Relaxed crystal structures

Mg2VF6 (P42/mnm), relaxed in r2SCAN+U:
{"group": "P4_2/mnm", "cell": {"a": 4.692, "c": 9.321}, "sites": [["Mg", "4e", 0, 0, 0.3332], ["V", "2a", 0, 0, 0], ["F", "4f", 0.3116, 0.3116, 0], ["F", "8j", 0.2996, 0.2996, 0.3265]]}

Zn2VF6 (P42/mnm), relaxed in r2SCAN+U:
{"group": "P4_2/mnm", "cell": {"a": 4.741, "c": 9.499}, "sites": [["Zn", "4e", 0, 0, 0.3335], ["V", "2a", 0, 0, 0], ["F", "4f", 0.3088, 0.3088, 0], ["F", "8j", 0.3019, 0.3019, 0.3297]]}

NbV7F16 (Immm), relaxed in r2SCAN+U:
{"group": "Immm", "cell": {"a": 6.856, "b": 6.853, "c": 13.086}, "sites": [["Nb", "2a", 0, 0, 0], ["V", "2c", 0.5, 0.5, 0], ["V", "4i", 0, 0, 0.2543], ["V", "4j", 0.5, 0, 0.1271], ["V", "4j", 0.5, 0, 0.3743], ["F", "4e", 0.3175, 0, 0], ["F", "4f", 0.1942, 0.5, 0], ["F", "8m", 0.3046, 0, 0.2512], ["F", "8l", 0, 0.1983, 0.1337], ["F", "8l", 0, 0.1962, 0.3767]]}

Mg4NbV3F16 (Immm), relaxed in r2SCAN+U:
{"group": "Immm", "cell": {"a": 6.797, "b": 6.864, "c": 12.327}, "sites": [["Nb", "2a", 0, 0, 0], ["V", "2c", 0.5, 0.5, 0], ["V", "4i", 0, 0, 0.2499], ["Mg", "4j", 0.5, 0, 0.1267], ["Mg", "4j", 0.5, 0, 0.3741], ["F", "4e", 0.3199, 0, 0], ["F", "4f", 0.1896, 0.5, 0], ["F", "8m", 0.3086, 0, 0.2491], ["F", "8l", 0, 0.2172, 0.1317], ["F", "8l", 0, 0.207, 0.3747]]}

Mg13NbV6F40 (Pmmm), relaxed in r2SCAN+U:
{"group": "Pmmm", "cell": {"a": 6.696, "b": 6.692, "c": 15.504}, "sites": [["Nb", "1a", 0, 0, 0], ["V", "2q", 0, 0, 0.2046], ["V", "2t", 0.5, 0.5, 0.2], ["V", "2t", 0.5, 0.5, 0.4004], ["Mg", "2q", 0, 0, 0.4028], ["Mg", "1f", 0.5, 0.5, 0], ["Mg", "2s", 0.5, 0, 0.1017], ["Mg", "2s", 0.5, 0, 0.3025], ["Mg", "1d", 0.5, 0, 0.5], ["Mg", "2r", 0, 0.5, 0.1007], ["Mg", "2r", 0, 0.5, 0.3018], ["Mg", "1g", 0, 0.5, 0.5], ["F", "2i", 0.3209, 0, 0], ["F", "4w", 0.3111, 0, 0.2013], ["F", "4w", 0.3035, 0, 0.401], ["F", "2k", 0.1948, 0.5, 0], ["F", "4x", 0.1897, 0.5, 0.2024], ["F", "4x", 0.19, 0.5, 0.4013], ["F", "4u", 0, 0.2128, 0.1078], ["F", "4u", 0, 0.2008, 0.3074], ["F", "2n", 0, 0.1963, 0.5], ["F", "4v", 0.5, 0.3003, 0.0962], ["F", "4v", 0.5, 0.2932, 0.3005], ["F", "2p", 0.5, 0.2925, 0.5]]}

Mg3CdV4F16 (Imm2), relaxed in r2SCAN+U:
{"group": "Imm2", "cell": {"a": 6.771, "b": 6.763, "c": 12.82}, "sites": [["Cd", "2a", 0, 0, -0.0021], ["V", "2a", 0, 0, 0.258], ["Mg", "2a", 0, 0, 0.4982], ["V", "2a", 0, 0, 0.7457], ["V", "2b", 0, 0.5, 0.1257], ["Mg", "2b", 0, 0.5, 0.3738], ["V", "2b", 0, 0.5, 0.6255], ["Mg", "2b", 0, 0.5, 0.8745], ["F", "4c", 0.318, 0, 0.9944], ["F", "4c", 0.3081, 0, 0.2548], ["F", "4c", 0.3037, 0, 0.495], ["F", "4c", 0.3087, 0, 0.755], ["F", "4d", 0, 0.1986, 0.1348], ["F", "4d", 0, 0.2001, 0.3827], ["F", "4d", 0, 0.1914, 0.6176], ["F", "4d", 0, 0.2099, 0.8652]]}

Mg3CdV2F12 (Cmm2), relaxed in r2SCAN+U:
{"group": "Cmm2", "cell": {"a": 6.76, "b": 6.734, "c": 9.578}, "sites": [["V", "2a", 0, 0, 0.992], ["Cd", "2a", 0, 0, 0.3327], ["Mg", "2a", 0, 0, 0.6744], ["Mg", "2b", 0, 0.5, 0.1568], ["V", "2b", 0, 0.5, 0.5074], ["Mg", "2b", 0, 0.5, 0.8326], ["F", "4d", 0.3104, 0, 0.9944], ["F", "4d", 0.3205, 0, 0.3258], ["F", "4d", 0.3008, 0, 0.677], ["F", "4e", 0, 0.209, 0.1525], ["F", "4e", 0, 0.1951, 0.5197], ["F", "4e", 0, 0.2016, 0.8265]]}

Mg4CdV3F16 (Imm2), relaxed in r2SCAN+U:
{"group": "Imm2", "cell": {"a": 6.751, "b": 6.74, "c": 12.699}, "sites": [["Cd", "2a", 0, 0, -0.0023], ["V", "2a", 0, 0, 0.258], ["Mg", "2a", 0, 0, 0.5002], ["V", "2a", 0, 0, 0.745], ["V", "2b", 0, 0.5, 0.1266], ["Mg", "2b", 0, 0.5, 0.3781], ["Mg", "2b", 0, 0.5, 0.6264], ["Mg", "2b", 0, 0.5, 0.8724], ["F", "4c", 0.3195, 0, 1.0019], ["F", "4c", 0.3107, 0, 0.2487], ["F", "4c", 0.3036, 0, 0.4946], ["F", "4c", 0.3087, 0, 0.7572], ["F", "4d", 0, 0.1993, 0.1351], ["F", "4d", 0, 0.2007, 0.3838], ["F", "4d", 0, 0.1989, 0.6183], ["F", "4d", 0, 0.2109, 0.8647]]}

CdV7F16 (Immm), relaxed in r2SCAN+U:
{"group": "Immm", "cell": {"a": 6.86, "b": 6.862, "c": 13.094}, "sites": [["Cd", "2a", 0, 0, 0], ["V", "2c", 0.5, 0.5, 0], ["V", "4i", 0, 0, 0.2543], ["V", "4j", 0.5, 0, 0.1269], ["V", "4j", 0.5, 0, 0.3732], ["F", "4e", 0.3165, 0, 0], ["F", "4f", 0.1929, 0.5, 0], ["F", "8m", 0.3043, 0, 0.2505], ["F", "8l", 0, 0.1992, 0.1339], ["F", "8l", 0, 0.196, 0.3768]]}

GaVF5 (C2/c), relaxed in r2SCAN+U:
{"group": "C2/c", "cell": {"a": 7.27, "b": 7.554, "c": 7.163, "beta": 119.14}, "sites": [["Ga", "4a", 0, 0, 0], ["V", "4b", 0, 0.5, 0], ["F", "4e", 0, 0.0696, 0.25], ["F", "8f", 0.3027, 0.9778, 0.1533], ["F", "8f", 0.0221, 0.2369, 0.9529]]}

Mg3CdV4F16 (Immm), relaxed in r2SCAN+U:
{"group": "Immm", "cell": {"a": 6.806, "b": 6.768, "c": 12.728}, "sites": [["Cd", "2a", 0, 0, 0], ["Mg", "2c", 0.5, 0.5, 0], ["Mg", "4i", 0, 0, 0.2566], ["V", "4j", 0.5, 0, 0.129], ["V", "4j", 0.5, 0, 0.3731], ["F", "4e", 0.3153, 0, 0], ["F", "4f", 0.2029, 0.5, 0], ["F", "8m", 0.2938, 0, 0.2516], ["F", "8l", 0, 0.1963, 0.1403], ["F", "8l", 0, 0.1892, 0.3776]]}

Mg3CdV4F16 (Cmm2), relaxed in r2SCAN+U:
{"group": "Cmm2", "cell": {"a": 6.765, "b": 6.753, "c": 12.829}, "sites": [["Cd", "2a", 0, 0, -0.0018], ["V", "2a", 0, 0, 0.2608], ["Mg", "2a", 0, 0, 0.4988], ["V", "2a", 0, 0, 0.7438], ["V", "2b", 0, 0.5, 0.1309], ["Mg", "2b", 0, 0.5, 0.3802], ["V", "2b", 0, 0.5, 0.621], ["Mg", "2b", 0, 0.5, 0.8692], ["F", "4d", 0.3208, 0, 0.995], ["F", "4d", 0.3095, 0, 0.2609], ["F", "4d", 0.2997, 0, 0.4954], ["F", "4d", 0.3077, 0, 0.7496], ["F", "4e", 0, 0.1974, 0.1366], ["F", "4e", 0, 0.2011, 0.3849], ["F", "4e", 0, 0.1922, 0.6166], ["F", "4e", 0, 0.2089, 0.8641]]}

Mg3CdV4F16 (Cmmm), relaxed in r2SCAN+U:
{"group": "Cmmm", "cell": {"a": 6.803, "b": 6.763, "c": 12.724}, "sites": [["Cd", "2a", 0, 0, 0], ["Mg", "2d", 0, 0, 0.5], ["Mg", "4k", 0, 0, 0.259], ["V", "4l", 0, 0.5, 0.1338], ["V", "4l", 0, 0.5, 0.3785], ["F", "4g", 0.3181, 0, 0], ["F", "4h", 0.2929, 0, 0.5], ["F", "8o", 0.2942, 0, 0.2566], ["F", "8n", 0, 0.1952, 0.1418], ["F", "8n", 0, 0.19, 0.3793]]}
